Relaxed structures from a DFT study of CH3C(CH2)CH2 adsorbed on Mo(110)

They can include metastable forms and reference structures, such as a clean host or a free molecule. Learned potentials proposed many of the starting structures, and made any amorphous part.

A slab (C4H7Mo64), relaxed in rev-vdW-DF2 with the first 32 atoms held:
75
Lattice="10.9074 0 0 -3.6358 10.2836 0 0 0 25" pbc="T T F"
Mo 0 0 6
Mo 2.727 0 6
Mo 5.454 0 6
Mo 8.181 0 6
Mo -0.909 2.571 6
Mo 1.818 2.571 6
Mo 4.545 2.571 6
Mo 7.272 2.571 6
Mo -1.818 5.142 6
Mo 0.909 5.142 6
Mo 3.636 5.142 6
Mo 6.363 5.142 6
Mo -2.727 7.713 6
Mo 0 7.713 6
Mo 2.727 7.713 6
Mo 5.454 7.713 6
Mo 0.909 1.285 8.226
Mo 3.636 1.285 8.226
Mo 6.363 1.285 8.226
Mo 9.089 1.285 8.226
Mo 0 3.856 8.226
Mo 2.727 3.856 8.226
Mo 5.454 3.856 8.226
Mo 8.181 3.856 8.226
Mo -0.909 6.427 8.226
Mo 1.818 6.427 8.226
Mo 4.545 6.427 8.226
Mo 7.272 6.427 8.226
Mo -1.818 8.998 8.226
Mo 0.909 8.998 8.226
Mo 3.636 8.998 8.226
Mo 6.363 8.998 8.226
Mo 4.561 2.579 10.448
Mo 8.178 7.696 10.45
Mo 5.446 0.007 10.473
Mo 8.185 0.006 10.457
Mo 1.824 2.564 10.471
Mo 7.276 2.57 10.467
Mo 9.995 2.574 10.452
Mo -1.819 5.143 10.467
Mo 0.908 5.141 10.459
Mo 3.631 5.138 10.463
Mo 6.362 5.141 10.473
Mo -0.002 7.704 10.466
Mo 2.724 7.712 10.454
Mo 5.459 7.713 10.461
Mo -3.628 10.281 10.47
Mo -0.907 10.27 10.459
Mo 0.838 1.333 12.611
Mo 6.364 1.264 12.622
Mo 9.081 1.274 12.613
Mo 8.18 3.847 12.6
Mo -0.005 3.867 12.603
Mo 2.721 3.88 12.6
Mo 5.442 3.862 12.593
Mo -0.904 6.441 12.609
Mo 1.826 6.435 12.616
Mo 4.552 6.425 12.604
Mo 7.288 6.43 12.603
Mo -1.785 9.019 12.629
Mo 1.025 8.962 12.634
Mo 3.692 8.966 12.599
Mo 6.359 8.998 12.594
Mo 3.603 1.283 12.693
C 2.173 0.415 14.351
C 4.639 0.295 14.477
H -1.549 9.578 14.614
H 0.941 9.455 14.678
H 1.274 0.926 14.789
C 3.423 1.023 14.841
H 5.564 0.673 14.956
H 2.569 2.78 15.765
C 3.418 2.091 15.898
H 4.346 2.681 15.862
H 3.338 1.64 16.904

A slab (C4H7Mo64), relaxed in rev-vdW-DF2 with the first 32 atoms held:
75
Lattice="10.9074 0 0 -3.6358 10.2836 0 0 0 25" pbc="T T F"
Mo 0 0 6
Mo 2.727 0 6
Mo 5.454 0 6
Mo 8.181 0 6
Mo -0.909 2.571 6
Mo 1.818 2.571 6
Mo 4.545 2.571 6
Mo 7.272 2.571 6
Mo -1.818 5.142 6
Mo 0.909 5.142 6
Mo 3.636 5.142 6
Mo 6.363 5.142 6
Mo -2.727 7.713 6
Mo 0 7.713 6
Mo 2.727 7.713 6
Mo 5.454 7.713 6
Mo 0.909 1.285 8.226
Mo 3.636 1.285 8.226
Mo 6.363 1.285 8.226
Mo 9.089 1.285 8.226
Mo 0 3.856 8.226
Mo 2.727 3.856 8.226
Mo 5.454 3.856 8.226
Mo 8.181 3.856 8.226
Mo -0.909 6.427 8.226
Mo 1.818 6.427 8.226
Mo 4.545 6.427 8.226
Mo 7.272 6.427 8.226
Mo -1.818 8.998 8.226
Mo 0.909 8.998 8.226
Mo 3.636 8.998 8.226
Mo 6.363 8.998 8.226
Mo 7.288 2.592 10.442
Mo 1.803 10.262 10.442
Mo 0.002 0.001 10.453
Mo 2.729 0 10.468
Mo 8.169 0.008 10.469
Mo -0.905 2.57 10.463
Mo 1.815 2.573 10.454
Mo 4.56 2.56 10.483
Mo -1.808 5.143 10.476
Mo 0.907 5.143 10.465
Mo 3.632 5.145 10.452
Mo 6.365 5.14 10.468
Mo -2.724 7.711 10.472
Mo 0.003 7.705 10.477
Mo 2.729 7.709 10.461
Mo 5.453 7.711 10.453
Mo 9.149 1.242 12.597
Mo 0.907 1.283 12.611
Mo 3.596 1.336 12.622
Mo 8.184 3.801 12.622
Mo -0.007 3.85 12.606
Mo 2.719 3.863 12.605
Mo 5.393 3.886 12.617
Mo -0.911 6.427 12.619
Mo 1.821 6.434 12.605
Mo 4.545 6.432 12.61
Mo 7.271 6.431 12.59
Mo -1.82 8.999 12.591
Mo 0.959 9.01 12.617
Mo 3.694 8.958 12.597
Mo 6.375 8.991 12.615
Mo 6.406 1.254 12.682
C 4.964 0.766 14.444
C 6.42 2.807 14.421
H 4.049 1.42 14.671
H 5.506 3.461 14.659
C 6.237 1.401 14.837
H 7.313 3.27 14.895
H 1.186 10.061 14.927
H 8.153 1.141 15.801
H 3.486 9.975 15.818
C 7.114 0.789 15.895
H 6.75 1.06 16.904
